Relaxed point defects in BaGe7N10 (Pc)

Each is one defect in a periodic cell, named by the atoms that it adds and removes. Nearby atoms may have rearranged, and its site needn't be the most stable one. Unless it was free, the lattice is the bulk crystal's, which may come from another functional.

One N vacancy (Ba4Ge28N39, charge -3), loosely relaxed in r2SCAN:
71
Lattice="7.248 -7.0675 -0.007 7.248 7.0675 -0.007 -2.8049 0 9.7719" pbc="T T T"
Ba 7.239 0.546 0.082
N 7.634 -2.71 0.312
N 7.673 4.411 0.292
Ge 5.875 4.322 0.877
Ge 5.894 -2.815 0.994
Ge 4.201 -0.166 1.257
N 10.119 -3.868 1.375
N 10.13 3.262 1.421
N 12.803 -1.071 1.494
Ge 11.248 -0.195 1.497
Ge 8.871 -2.582 1.669
Ge 8.894 4.624 1.673
N 9.51 -0.869 1.818
N 2.297 -0.757 1.754
N 5.457 -1.386 1.978
N 5.766 -4.327 2.128
N 5.743 2.996 2.185
Ge 3.995 2.666 2.728
Ge 4.018 -4.389 2.764
N 11.024 0.887 3.034
N 3.91 0.89 3.092
N 7.689 1.059 3.139
N 8.042 -2.88 3.335
Ge 2.182 0.232 3.322
Ge 9.268 0.228 3.324
N 0.548 0.99 3.325
N 8.106 4.233 3.34
Ge 7.04 -4.471 3.491
Ge 7.019 2.707 3.48
N 3.668 -3.517 4.332
N 3.649 3.603 4.291
Ba 5.645 -0.718 4.643
Ge 2.099 -2.598 4.699
Ge 9.305 -2.617 4.665
N 9.549 -0.804 4.835
N 2.469 -0.827 4.856
Ba 6.009 6.485 5
N 6.233 -4.35 5.195
N 6.266 2.88 5.21
Ge 4.48 -4.293 5.83
Ge 4.462 2.768 5.758
N 1.558 -3.264 6.32
N 8.693 -3.231 6.272
Ge 2.569 0.23 6.429
Ge 9.823 0.214 6.368
N 4.145 1.112 6.374
N 11.361 1.125 6.477
Ge 7.438 -4.548 6.594
Ge 7.451 2.59 6.59
N 0.841 0.834 6.716
N 8.11 0.901 6.711
N 4.345 -2.872 7.046
N 4.255 4.106 7.042
Ge 2.619 -2.589 7.684
N -0.884 -1.181 7.671
Ge 2.542 4.366 7.658
N 9.637 -0.88 7.894
N 2.485 -0.804 7.979
N 6.663 -4.141 8.217
Ge 7.889 -0.187 8.229
N 6.634 2.846 8.249
N 6.287 -0.946 8.297
Ge 5.58 4.418 8.296
Ge 5.647 -2.627 8.368
Ge 0.522 -0.227 8.481
N 2.24 -3.508 9.23
N 2.205 3.528 9.223
Ge 0.715 2.297 9.566
Ge 7.917 2.652 9.568
Ba 4.472 -6.487 9.742
N 8.265 0.858 9.732

One N vacancy (Ba4Ge28N39, charge +1), loosely relaxed in r2SCAN:
71
Lattice="7.248 -7.0675 -0.007 7.248 7.0675 -0.007 -2.8049 0 9.7719" pbc="T T T"
Ba 7.199 0.546 0.022
N 7.655 -2.716 0.321
N 7.671 4.201 0.338
Ge 5.898 -2.822 0.924
Ge 5.898 4.347 0.94
N 2.842 3.161 1.438
N 10.323 3.454 1.379
N 12.862 -1.029 1.532
Ge 3.943 -0.225 1.533
Ge 11.275 -0.179 1.498
Ge 8.869 -2.561 1.686
N 5.441 -1.225 1.657
Ge 8.865 4.557 1.688
N 9.561 -0.893 1.833
N 2.133 -0.749 1.806
N 5.84 -4.301 2.143
N 5.721 2.957 2.192
Ge 4.069 -4.349 2.761
Ge 4.001 2.689 2.789
N 11.01 0.939 3.01
N 3.788 0.886 3.066
N 7.646 0.979 3.213
Ge 9.275 0.232 3.306
Ge 1.966 0.337 3.35
N 8.132 4.139 3.335
N 8.061 -2.907 3.352
Ge 7.118 -4.525 3.486
Ge 7.016 2.651 3.489
N 3.782 -3.392 4.304
N 3.639 3.568 4.359
Ge 2.118 -2.601 4.662
Ge 9.306 -2.607 4.693
N 2.252 -0.774 4.83
N 9.67 -0.814 4.81
Ba 5.798 -0.7 4.79
Ba 5.614 6.223 5.069
N 6.296 -4.522 5.172
N 6.255 2.939 5.215
Ge 4.505 -4.322 5.766
Ge 4.484 2.756 5.827
N 8.689 -3.207 6.308
Ge 9.752 0.239 6.34
N 8.88 3.713 6.251
Ge 2.635 0.193 6.394
N 4.198 1.074 6.412
N 11.303 1.141 6.463
Ge 7.469 -4.548 6.6
Ge 7.461 2.59 6.561
N 8.024 0.864 6.666
N 0.957 0.89 6.783
N 4.417 -2.922 7.017
N 4.308 4.171 7.072
Ge 2.679 -2.737 7.633
Ge 2.563 4.42 7.669
N 2.44 -0.944 7.905
N 9.621 -0.842 7.885
N -0.946 -0.998 8.047
N 6.277 -0.996 8.165
Ge 0.685 -0.249 8.237
Ge 7.855 -0.192 8.221
N 6.71 2.938 8.226
N 6.656 -4.24 8.257
Ge 5.651 -2.652 8.378
Ge 5.607 4.431 8.394
N 2.362 -3.672 9.183
N 2.187 3.597 9.253
Ba 4.285 -6.289 9.409
Ge 0.686 2.579 9.592
Ge 7.948 2.647 9.557
N 1.11 0.791 9.738
N 8.202 0.846 9.73

One N vacancy (Ba4Ge28N39, charge -1), relaxed in r2SCAN:
71
Lattice="7.248 -7.0675 -0.007 7.248 7.0675 -0.007 -2.8049 0 9.7719" pbc="T T T"
N 7.644 -3.049 0.313
N 7.688 4.629 0.339
Ge 5.863 -2.862 0.934
Ge 5.913 4.461 0.879
N 12.717 -0.931 1.342
Ge 11.083 -0.226 1.437
N 2.976 3.215 1.419
N 10.051 3.324 1.429
Ge 4.152 -0.168 1.549
N 5.645 -1.179 1.553
Ge 8.799 -2.722 1.711
Ge 8.905 4.746 1.739
N 9.379 -0.981 1.804
N 2.405 -0.683 1.956
N 5.609 -4.237 2.132
N 5.812 3.172 2.195
Ge 3.908 -4.443 2.751
Ge 4.124 2.746 2.781
N 10.905 0.818 2.984
N 4.201 0.938 3.061
N 7.65 1.146 3.158
Ge 6.971 -4.882 3.347
N 7.987 -3.15 3.318
Ge 9.152 0.184 3.276
N 8.137 4.384 3.411
Ge 7.077 2.822 3.489
Ge 2.35 0.435 3.591
N 3.671 3.672 4.317
N 3.574 -3.723 4.382
Ge 9.209 -2.72 4.619
Ge 2.202 -2.561 4.737
N 9.212 -0.872 4.804
Ba 5.927 -0.602 4.778
N 2.957 -0.905 4.926
Ba 5.837 6.336 5.094
N 6.235 -4.594 5.223
N 6.254 3.02 5.199
Ge 4.483 -4.479 5.806
Ge 4.484 2.885 5.817
N 8.766 -3.352 6.277
N 1.47 -3.141 6.324
Ge 9.639 0.163 6.3
Ge 2.798 0.18 6.433
N 11.247 0.946 6.424
Ge 7.491 -4.646 6.548
N 4.25 1.242 6.531
Ge 7.406 2.672 6.582
N 1.026 0.772 6.688
N 7.964 0.94 6.687
N 4.314 4.34 7.042
N 4.329 -3.175 7.128
Ge 2.549 4.417 7.633
Ge 2.635 -2.734 7.677
N 9.456 -0.868 7.867
N -0.85 -0.917 8.049
N 2.579 -0.925 7.981
N 6.174 -1.104 8.054
N 6.75 -4.295 8.244
Ge 0.805 -0.235 8.247
Ge 7.708 -0.197 8.177
N 6.593 2.991 8.232
Ge 5.624 -2.788 8.378
Ge 5.607 4.565 8.384
N 2.188 -3.623 9.213
N 2.329 3.535 9.215
Ba 4.281 -6.313 9.432
Ge 0.776 2.587 9.583
Ge 7.804 2.662 9.583
N 1.245 0.821 9.727
N 7.852 0.833 9.716
Ba 4.463 0.597 9.752

One N vacancy (Ba4Ge28N39, charge -2, atomic moments summing to 0.6 μB), loosely relaxed in r2SCAN:
71
Lattice="7.248 -7.0675 -0.007 7.248 7.0675 -0.007 -2.8049 0 9.7719" pbc="T T T"
Ba 7.265 0.545 0.139
N 7.64 -2.701 0.307
N 7.653 4.298 0.305
Ge 5.86 4.293 0.876
Ge 5.905 -2.817 0.976
Ge 4.075 -0.293 1.258
N 10.14 -3.831 1.353
N 10.145 3.257 1.42
N 12.802 -1.093 1.468
Ge 11.257 -0.2 1.495
Ge 8.874 -2.565 1.664
Ge 8.853 4.556 1.68
N 9.513 -0.857 1.81
N 2.235 -0.819 1.765
N 5.471 -1.338 1.905
N 5.766 -4.299 2.134
N 5.741 2.949 2.17
Ge 3.991 2.65 2.705
Ge 4.02 -4.395 2.768
N 3.865 0.849 2.944
N 11.041 0.881 3.036
N 7.692 1.037 3.156
N 8.048 -2.876 3.327
Ge 2.137 0.214 3.308
Ge 9.284 0.223 3.329
N 0.525 0.988 3.385
N 8.097 4.202 3.353
Ge 7.038 -4.46 3.492
Ge 7.012 2.683 3.485
N 3.668 -3.511 4.332
N 3.635 3.55 4.277
Ba 5.653 -0.709 4.629
Ge 2.097 -2.597 4.696
Ge 9.316 -2.624 4.655
N 2.458 -0.816 4.85
N 9.585 -0.816 4.832
Ba 6.018 6.504 5.115
N 6.24 -4.333 5.199
N 6.27 2.872 5.209
Ge 4.484 -4.283 5.83
Ge 4.476 2.78 5.762
N 8.732 -3.252 6.266
N 1.524 -3.211 6.325
N 4.147 1.11 6.331
Ge 2.572 0.24 6.419
Ge 9.83 0.211 6.362
N 11.361 1.139 6.485
Ge 7.446 -4.531 6.587
Ge 7.46 2.591 6.584
N 8.123 0.906 6.706
N 0.848 0.846 6.777
N 4.339 -2.857 7.042
N 4.308 4.159 7.024
Ge 2.576 4.37 7.645
Ge 2.618 -2.589 7.683
N -0.938 -1.038 7.926
N 9.642 -0.884 7.887
N 2.486 -0.795 7.982
N 6.653 -4.123 8.202
Ge 7.898 -0.186 8.223
N 6.658 2.88 8.241
N 6.287 -0.929 8.283
Ge 5.596 4.434 8.344
Ge 5.64 -2.603 8.361
Ge 0.634 -0.196 8.526
N 2.246 -3.509 9.226
N 2.221 3.501 9.194
Ge 0.686 2.37 9.53
Ge 7.926 2.647 9.566
Ba 4.401 -6.491 9.667
N 8.286 0.857 9.726

One Ba vacancy (Ba3Ge28N40, charge -2), loosely relaxed in r2SCAN:
71
Lattice="7.248 -7.0675 -0.007 7.248 7.0675 -0.007 -2.8049 0 9.7719" pbc="T T T"
Ba 7.297 0.548 0.014
N 7.644 -2.639 0.296
N 7.667 4.293 0.312
Ge 5.89 -2.771 0.928
Ge 5.893 4.311 0.914
N 10.138 -3.824 1.398
N 10.123 3.237 1.411
Ge 4.023 -0.202 1.528
Ge 11.267 -0.202 1.464
N 5.56 -1.121 1.621
Ge 8.859 -2.535 1.669
Ge 8.854 4.54 1.689
N 12.625 -1.297 1.815
N 9.498 -0.843 1.791
N 2.333 -0.893 1.903
N 5.772 2.862 2.128
N 5.743 -4.147 2.185
Ge 4.032 2.714 2.746
Ge 4.006 -4.376 2.76
N 3.821 0.919 3.04
N 11.058 0.894 2.991
N 8.078 -2.882 3.322
Ge 9.314 0.22 3.324
N 7.709 1.008 3.266
Ge 2.066 0.239 3.369
N 8.063 4.212 3.353
Ge 7.019 -4.42 3.503
Ge 7.025 2.652 3.485
N 0.506 1.027 3.684
N 3.661 -3.479 4.311
N 3.7 3.618 4.303
Ge 2.088 -2.596 4.686
Ge 9.332 -2.617 4.654
N 9.602 -0.826 4.832
Ba 5.816 -0.684 4.847
Ba 5.778 6.308 4.817
N 2.48 -0.82 4.858
N 6.25 -4.128 5.217
N 6.255 2.851 5.203
Ge 4.48 -4.302 5.787
Ge 4.481 2.793 5.796
N 11.414 1.056 6.188
N 8.821 -3.324 6.252
N 8.786 3.792 6.285
Ge 2.621 0.233 6.391
Ge 9.855 0.216 6.373
N 4.177 1.124 6.398
Ge 7.459 -4.51 6.549
Ge 7.444 2.582 6.58
N 8.124 0.901 6.681
N 0.931 0.918 6.776
N 4.304 -2.967 7.079
N 4.322 4.169 7.06
Ge 2.589 4.382 7.647
Ge 2.59 -2.662 7.663
N -0.753 -1.181 7.799
N 2.472 -0.856 7.928
N 9.589 -0.901 7.865
N 6.264 -1.019 7.977
N 6.711 -4.147 8.21
Ge 0.673 -0.22 8.228
Ge 7.858 -0.221 8.162
N 6.625 2.842 8.235
Ge 5.607 -2.661 8.35
Ge 5.618 4.447 8.362
N 2.144 -3.447 9.244
N 2.23 3.523 9.22
Ge 0.659 2.589 9.565
Ge 7.895 2.602 9.56
N 1.025 0.8 9.744
N 8.098 0.79 9.704

One Ba vacancy (Ba3Ge28N40, charge -1, atomic moments summing to 0.7 μB), loosely relaxed in r2SCAN:
71
Lattice="7.248 -7.0675 -0.007 7.248 7.0675 -0.007 -2.8049 0 9.7719" pbc="T T T"
N 7.64 -2.641 0.302
N 7.673 4.31 0.316
Ge 5.924 4.205 0.845
Ge 5.886 -2.769 0.934
N 10.186 -3.774 1.377
N 10.117 3.223 1.413
Ge 4.032 -0.21 1.517
Ge 11.207 -0.141 1.457
N 5.571 -1.118 1.627
Ge 8.849 -2.554 1.669
N 12.653 -1.282 1.688
Ge 8.868 4.542 1.692
N 9.542 -0.881 1.849
N 2.34 -0.89 1.874
N 5.733 -4.136 2.192
N 5.748 2.919 2.172
Ge 4.005 -4.367 2.768
Ge 4.003 2.705 2.759
N 3.818 0.914 3.027
N 11.066 0.895 3.006
N 7.71 1.019 3.245
N 8.077 -2.9 3.323
Ge 2.059 0.232 3.34
Ge 9.311 0.228 3.357
N 8.066 4.222 3.35
Ge 7.016 -4.442 3.49
Ge 7.039 2.665 3.497
N 0.472 0.985 3.55
N 3.647 -3.492 4.324
N 3.683 3.61 4.307
Ge 2.084 -2.594 4.688
Ge 9.324 -2.614 4.656
N 2.469 -0.815 4.84
Ba 5.802 -0.642 4.819
N 9.589 -0.823 4.851
Ba 5.924 6.47 5.055
N 6.242 -4.23 5.207
N 6.258 2.811 5.203
Ge 4.475 -4.302 5.794
Ge 4.486 2.799 5.791
N 11.391 1.074 6.246
N 8.792 -3.311 6.252
N 8.755 3.818 6.29
Ge 2.614 0.23 6.374
Ge 9.852 0.209 6.398
N 4.157 1.139 6.412
Ge 7.454 -4.521 6.55
Ge 7.447 2.566 6.584
N 0.892 0.878 6.737
N 8.122 0.889 6.694
N 4.312 -2.948 7.065
N 4.335 4.18 7.05
Ge 2.594 4.375 7.628
Ge 2.593 -2.666 7.659
N -0.787 -1.135 7.894
N 2.471 -0.86 7.91
N 9.588 -0.919 7.886
N 6.253 -1.01 8.049
N 6.705 -4.154 8.208
Ge 0.686 -0.227 8.237
Ge 7.857 -0.236 8.168
N 6.624 2.844 8.238
Ge 5.602 -2.666 8.357
Ge 5.625 4.448 8.36
N 2.154 -3.445 9.242
N 2.254 3.459 9.177
Ge 0.653 2.575 9.557
Ge 7.902 2.619 9.558
Ba 4.425 0.539 9.689
N 1.087 0.806 9.734
N 8.151 0.807 9.69

One Ge vacancy (Ba4Ge27N40, charge -4), loosely relaxed in r2SCAN:
71
Lattice="7.248 -7.0675 -0.007 7.248 7.0675 -0.007 -2.8049 0 9.7719" pbc="T T T"
N 7.649 -3.081 0.333
N 7.699 4.453 0.387
Ge 5.915 4.386 0.868
Ge 5.874 -2.888 0.953
N 12.72 -0.987 1.311
Ge 11.092 -0.268 1.433
N 2.996 3.214 1.377
N 10.218 3.342 1.397
N 5.624 -1.207 1.574
Ge 4.17 -0.132 1.576
Ge 8.854 -2.722 1.691
Ge 8.949 4.646 1.705
N 9.386 -0.984 1.757
N 2.465 -0.793 1.91
N 5.701 -4.315 2.198
N 5.769 3.108 2.179
Ge 3.947 -4.49 2.766
N 7.74 1.197 2.775
Ge 4.081 2.888 2.885
N 10.923 0.777 2.99
N 3.915 1.035 3.098
Ge 9.117 0.174 3.214
N 8.039 -3.058 3.321
N 0.515 0.877 3.281
Ge 2.19 0.253 3.435
Ge 7.103 2.748 3.427
N 8.162 4.328 3.353
Ge 7.004 -4.58 3.516
N 3.699 4.228 4.001
N 3.609 -3.671 4.361
Ge 9.295 -2.59 4.614
Ge 2.148 -2.583 4.727
N 9.05 -0.747 4.824
Ba 5.603 5.886 4.85
N 2.67 -0.828 4.898
Ba 5.784 -0.142 5.038
N 6.249 2.792 5.023
N 6.275 -4.464 5.255
Ge 4.492 -4.465 5.798
N 8.852 -3.351 6.23
Ge 9.622 0.216 6.331
N 8.696 3.851 6.296
N 11.267 0.954 6.368
Ge 2.839 0.177 6.532
Ge 7.248 2.668 6.497
Ge 7.57 -4.623 6.568
N 1.031 0.783 6.77
N 4.318 1.038 6.826
N 7.972 1.003 6.799
N 4.315 -3.164 7.119
N 4.414 4.691 7.057
Ge 2.719 4.408 7.556
Ge 2.59 -2.819 7.684
N 9.437 -0.886 7.842
N 2.479 -1.045 8.024
N 6.206 -1.155 8.1
N 6.77 -4.301 8.237
Ge 7.728 -0.235 8.193
N 6.616 3.062 8.219
Ge 0.819 -0.234 8.325
Ge 5.618 -2.818 8.387
Ge 5.586 4.621 8.403
N -0.816 -0.856 8.552
N 2.363 3.541 9.148
N 2.277 -3.77 9.233
Ba 4.455 0.685 9.548
Ge 7.826 2.621 9.528
Ba 4.348 -6.384 9.569
Ge 0.827 2.602 9.569
N 7.833 0.804 9.733
N 1.36 0.857 9.766

One Ge vacancy (Ba4Ge27N40, charge -3, atomic moments summing to 0.7 μB), loosely relaxed in r2SCAN:
71
Lattice="7.248 -7.0675 -0.007 7.248 7.0675 -0.007 -2.8049 0 9.7719" pbc="T T T"
N 4.166 0.859 0.008
N 7.646 -3.039 0.328
N 7.703 4.465 0.38
Ge 5.921 4.379 0.862
Ge 5.876 -2.872 0.965
N 12.726 -0.994 1.305
Ge 11.103 -0.267 1.419
N 2.982 3.203 1.375
N 10.196 3.329 1.408
N 5.613 -1.194 1.615
Ge 4.147 -0.13 1.589
Ge 8.856 -2.714 1.691
N 9.385 -0.97 1.745
Ge 8.937 4.642 1.71
N 2.442 -0.788 1.908
N 5.704 -4.297 2.204
N 5.779 3.069 2.153
Ge 3.949 -4.486 2.766
N 7.731 1.168 2.837
Ge 4.085 2.886 2.87
N 10.943 0.777 2.983
N 3.908 1.034 3.116
Ge 9.153 0.174 3.225
N 8.038 -3.041 3.325
N 0.498 0.876 3.342
Ge 2.174 0.261 3.429
Ge 7.089 2.748 3.438
N 8.148 4.324 3.36
Ge 7.004 -4.566 3.522
N 3.718 4.234 3.979
N 3.597 -3.687 4.37
Ge 9.321 -2.594 4.606
Ge 2.14 -2.599 4.727
N 9.063 -0.756 4.825
N 2.677 -0.837 4.886
Ba 5.921 -0.235 4.874
Ba 5.602 5.909 4.857
N 6.22 2.769 5.028
N 6.274 -4.443 5.262
Ge 4.49 -4.476 5.806
N 8.898 -3.377 6.214
Ge 9.623 0.211 6.335
N 8.668 3.882 6.306
N 11.272 0.942 6.378
Ge 2.794 0.122 6.503
Ge 7.239 2.665 6.493
Ge 7.573 -4.592 6.566
N 1.081 0.829 6.803
N 4.371 0.959 6.83
N 7.969 1.002 6.77
N 4.302 -3.178 7.123
N 4.406 4.674 7.06
Ge 2.71 4.421 7.566
Ge 2.586 -2.82 7.682
N 9.402 -0.888 7.843
N 6.138 -1.105 8.028
N 2.53 -1.02 8.004
N 6.776 -4.264 8.231
Ge 7.689 -0.214 8.17
N 6.602 3.045 8.216
Ge 0.839 -0.222 8.338
Ge 5.604 -2.787 8.376
Ge 5.59 4.613 8.396
N -0.79 -0.867 8.5
N 2.371 3.526 9.146
N 2.247 -3.717 9.247
Ba 4.35 -6.406 9.536
Ge 7.814 2.627 9.532
Ge 0.825 2.609 9.567
N 7.825 0.807 9.724
Ba 4.464 0.683 9.756

One interstitial N atom (Ba4Ge28N41, charge +1), loosely relaxed in r2SCAN:
73
Lattice="7.248 -7.0675 -0.007 7.248 7.0675 -0.007 -2.8049 0 9.7719" pbc="T T T"
N 3.538 0.815 0.021
N 7.638 -2.545 0.34
Ba 7.377 0.665 0.294
N 7.661 4.196 0.312
Ge 5.898 4.222 0.927
Ge 5.87 -2.609 0.953
N 10.125 -3.774 1.386
N 10.123 3.158 1.435
Ge 3.91 -0.198 1.547
Ge 11.383 -0.196 1.521
N 5.515 -0.957 1.612
N 5.612 5.862 1.623
Ge 8.883 -2.462 1.684
Ge 8.835 4.427 1.698
N 2.214 -0.929 1.842
N 9.624 -0.805 1.81
N 5.722 2.765 2.146
N 5.72 -3.971 2.199
Ge 3.98 2.78 2.747
Ge 4.028 -4.343 2.8
N 11.194 0.908 3.06
N 3.557 0.978 3.123
N 0.254 1.059 3.062
N 7.782 0.958 3.193
Ge 1.774 0.176 3.276
Ge 9.423 0.261 3.344
N 8.019 4.097 3.328
N 8.143 -2.842 3.355
Ge 6.999 -4.333 3.47
Ge 7.002 2.542 3.501
N 4.386 0.577 4.301
N 3.822 3.786 4.264
N 3.609 -3.478 4.357
Ge 1.995 -2.654 4.677
Ge 9.412 -2.57 4.673
N 1.883 -0.835 4.814
Ba 5.871 6.403 4.814
N 9.686 -0.778 4.86
Ba 6.337 -0.916 4.998
N 6.253 -4.111 5.2
N 6.333 2.781 5.247
N 3.889 1.102 5.528
Ge 4.56 2.837 5.693
Ge 4.481 -4.23 5.833
Ge 2.418 0.198 6.237
N 1.551 -3.267 6.34
N 8.823 -3.264 6.259
Ge 9.95 0.227 6.404
N 4.231 -5.907 6.473
Ge 7.424 -4.415 6.576
Ge 7.522 2.531 6.625
N 8.222 0.865 6.734
N 0.821 0.976 6.776
N 4.346 -2.823 7.08
N 4.347 3.932 7.144
Ge 2.616 -2.581 7.662
Ge 2.632 4.338 7.668
N 9.766 -0.921 7.912
N 2.422 -0.759 7.859
N -0.925 -1.102 8.034
N 6.375 -0.914 8.121
N 6.646 -4.087 8.235
Ge 0.614 -0.2 8.231
Ge 8.015 -0.205 8.259
N 6.714 2.779 8.282
Ge 5.621 -2.528 8.395
Ge 5.668 4.328 8.389
N 2.238 3.461 9.221
N 2.174 -3.328 9.264
Ge 0.633 2.627 9.558
Ge 8.006 2.615 9.6
Ba 4.485 -6.52 9.697
N 8.515 0.846 9.734

One interstitial N atom (Ba4Ge28N41, charge +3), loosely relaxed in r2SCAN:
73
Lattice="7.248 -7.0675 -0.007 7.248 7.0675 -0.007 -2.8049 0 9.7719" pbc="T T T"
N 7.665 -2.769 0.337
N 7.68 4.238 0.327
Ge 5.907 4.293 0.899
Ge 5.967 -2.776 0.965
N 10.155 -3.827 1.383
Ge 11.377 -0.212 1.485
N 10.07 3.087 1.458
Ge 3.986 -0.022 1.603
N 5.654 5.936 1.576
Ge 8.887 -2.563 1.681
N 9.658 -0.925 1.746
Ge 8.878 4.442 1.692
N 5.802 -0.828 1.76
N 2.415 -0.979 1.917
N 5.671 2.851 2.11
N 6.965 -0.446 2.245
N 5.693 -4.025 2.269
Ge 3.97 -4.394 2.827
Ge 3.947 2.743 2.792
N 7.391 0.605 2.91
N 11.077 0.857 3.048
N 3.727 0.955 3.142
Ge 9.366 0.073 3.24
N 0.377 0.98 3.207
N 8.126 -2.927 3.336
Ge 1.975 0.2 3.347
N 8.089 3.974 3.345
Ge 7.024 -4.419 3.519
Ge 6.844 2.621 3.462
N 3.733 3.683 4.339
N 3.609 -3.534 4.391
Ge 2.029 -2.667 4.726
Ge 9.325 -2.622 4.688
N 2.235 -0.853 4.845
N 9.465 -0.797 4.837
Ba 5.899 6.482 4.973
N 6.247 -4.212 5.23
N 6.264 2.547 5.203
Ba 5.801 -0.779 5.31
Ge 4.48 -4.308 5.846
Ge 4.473 2.752 5.778
N 8.816 -3.325 6.285
Ge 2.49 0.218 6.34
Ge 9.861 0.207 6.369
N 4.044 1.119 6.425
N 8.703 3.841 6.362
N 11.409 1.098 6.472
Ge 7.441 -4.495 6.594
Ge 7.475 2.515 6.612
N 8.139 0.845 6.721
N 0.789 0.865 6.735
N 4.322 -2.915 7.109
N 4.395 4.089 7.076
Ge 2.652 4.351 7.639
Ge 2.591 -2.625 7.695
N 9.702 -0.925 7.878
N 2.428 -0.826 7.909
N 6.326 -0.982 8.106
N -0.941 -1.02 8.153
Ge 7.967 -0.241 8.245
N 6.676 -4.175 8.263
Ge 0.651 -0.236 8.256
N 6.674 2.809 8.27
Ge 5.63 -2.628 8.401
Ge 5.663 4.396 8.391
Ba 4.403 1.007 9.199
N 2.303 3.465 9.197
N 2.078 -3.258 9.345
Ba 4.446 -6.477 9.628
Ge 0.71 2.622 9.567
Ge 7.941 2.593 9.613
N 8.466 0.835 9.704
N 1.059 0.814 9.755

One interstitial N atom (Ba4Ge28N41, charge -1), loosely relaxed in r2SCAN:
73
Lattice="7.248 -7.0675 -0.007 7.248 7.0675 -0.007 -2.8049 0 9.7719" pbc="T T T"
N 7.641 -2.921 0.314
N 7.646 4.618 0.265
Ge 5.883 -2.756 0.914
Ge 5.957 4.121 0.86
N 10.135 -3.822 1.373
N 10.043 3.206 1.388
N 5.647 -1.067 1.515
Ge 11.133 -0.276 1.459
Ge 4.109 -0.124 1.505
Ge 8.847 -2.549 1.678
Ge 8.869 4.615 1.668
N 9.332 -0.773 1.751
N 2.423 -0.855 1.863
N 5.921 2.637 1.97
N 5.181 5.468 1.952
N 5.69 -4.14 2.161
Ge 3.957 -4.412 2.735
Ge 4.091 2.965 2.812
N 11.057 0.847 2.985
N 3.906 1.028 2.965
N 0.479 0.998 3.101
N 4.569 4.825 3.072
N 8.03 -2.849 3.341
Ge 2.157 0.35 3.298
N 8.046 4.274 3.314
Ge 7.022 -4.444 3.436
Ge 9.31 0.196 3.372
Ge 7.031 2.682 3.463
N 7.843 1.109 3.744
N 3.614 -3.532 4.303
N 3.217 3.018 4.52
Ge 9.298 -2.653 4.698
Ge 2.074 -2.558 4.65
N 2.49 -0.765 4.801
Ba 5.903 -0.589 4.828
Ba 5.812 6.402 4.814
N 9.693 -0.864 4.852
N 6.229 -4.405 5.167
N 6.185 2.865 5.173
Ge 4.463 -4.305 5.774
Ge 4.444 2.695 5.849
N 8.529 -3.04 6.344
N 8.73 3.827 6.253
Ge 2.688 0.212 6.369
Ge 9.793 0.209 6.364
Ge 7.448 -4.509 6.549
N 11.298 1.172 6.524
Ge 7.415 2.555 6.517
N 4.268 1.047 6.611
N 0.994 0.938 6.703
N 8.057 0.857 6.727
N 4.342 -2.914 7.038
N 4.287 4.161 7.027
Ge 2.594 -2.7 7.622
Ge 2.555 4.415 7.629
N -0.926 -0.961 7.948
N 2.429 -0.903 7.881
N 9.668 -0.857 7.945
N 6.629 -4.265 8.22
Ge 0.687 -0.203 8.162
Ge 7.896 -0.228 8.245
N 6.634 2.904 8.207
N 6.311 -1.04 8.266
Ge 5.608 4.492 8.3
Ge 5.615 -2.689 8.381
N 2.275 3.432 9.144
N 2.198 -3.519 9.209
Ba 4.5 -6.242 9.482
Ge 7.889 2.622 9.547
Ba 4.375 0.647 9.568
Ge 0.663 2.591 9.566
N 1.026 0.803 9.682
N 8.339 0.832 9.719

One interstitial N atom (Ba4Ge28N41, charge -3), loosely relaxed in r2SCAN:
73
Lattice="7.248 -7.0675 -0.007 7.248 7.0675 -0.007 -2.8049 0 9.7719" pbc="T T T"
Ba 7.214 0.538 0.019
N 3.898 0.837 0.03
Ba 7.275 -6.529 0.115
N 7.634 -2.756 0.274
N 7.641 4.329 0.332
Ge 5.871 4.257 0.9
Ge 5.884 -2.768 0.954
N 10.184 -3.761 1.381
Ge 11.183 -0.181 1.428
N 10.111 3.246 1.406
N 12.652 -1.203 1.574
N 5.502 -1.122 1.647
Ge 3.946 -0.186 1.592
Ge 8.834 -2.52 1.65
N 9.446 -0.801 1.731
Ge 8.873 4.59 1.691
N 2.251 -0.811 1.917
N 5.772 2.866 2.144
N 5.737 -4.152 2.173
Ge 4.017 -4.368 2.76
N 0.209 0.817 2.826
Ge 4.028 2.715 2.768
N 11.024 0.892 2.98
N 3.782 0.939 3.081
N 7.971 -2.766 3.254
Ge 9.29 0.151 3.349
N 7.689 0.97 3.253
N 8.067 4.195 3.34
Ge 7.158 -4.545 3.496
Ge 1.915 0.53 3.51
Ge 7.048 2.631 3.483
N 3.651 -3.455 4.314
N 3.866 3.771 4.283
Ba 5.628 6.288 4.524
Ge 9.277 -2.921 4.633
Ba 5.856 -0.876 4.633
N 1.578 2.175 4.64
Ge 2.07 -2.543 4.675
N 9.666 -0.944 4.787
N 2.347 -0.751 4.847
N 6.239 -4.256 5.161
N 6.308 2.863 5.206
Ge 4.51 -4.316 5.77
Ge 4.529 2.786 5.772
Ge 7.628 -4.573 6.349
N 1.543 -3.239 6.303
Ge 9.86 0.147 6.287
N 11.396 1.065 6.268
N 8.588 -2.966 6.381
Ge 2.608 0.278 6.377
N 4.197 1.138 6.448
N 8.129 0.848 6.646
Ge 7.493 2.55 6.565
N 0.902 0.835 6.86
N 4.37 -2.935 7.043
N 4.353 4.183 7.049
Ge 2.605 4.441 7.643
Ge 2.654 -2.657 7.652
N 2.513 -0.863 7.94
N 9.731 -0.82 7.927
N 6.709 -4.239 8.157
Ge 7.938 -0.215 8.181
N 6.669 2.852 8.219
Ge 5.685 -2.701 8.341
N 6.352 -1.021 8.298
Ge 0.737 -0.244 8.328
N -0.841 -1.059 8.421
Ge 5.626 4.407 8.386
N 2.21 -3.476 9.222
N 2.275 3.489 9.179
Ge 0.673 2.608 9.524
Ge 7.923 2.645 9.562
N 8.299 0.859 9.672
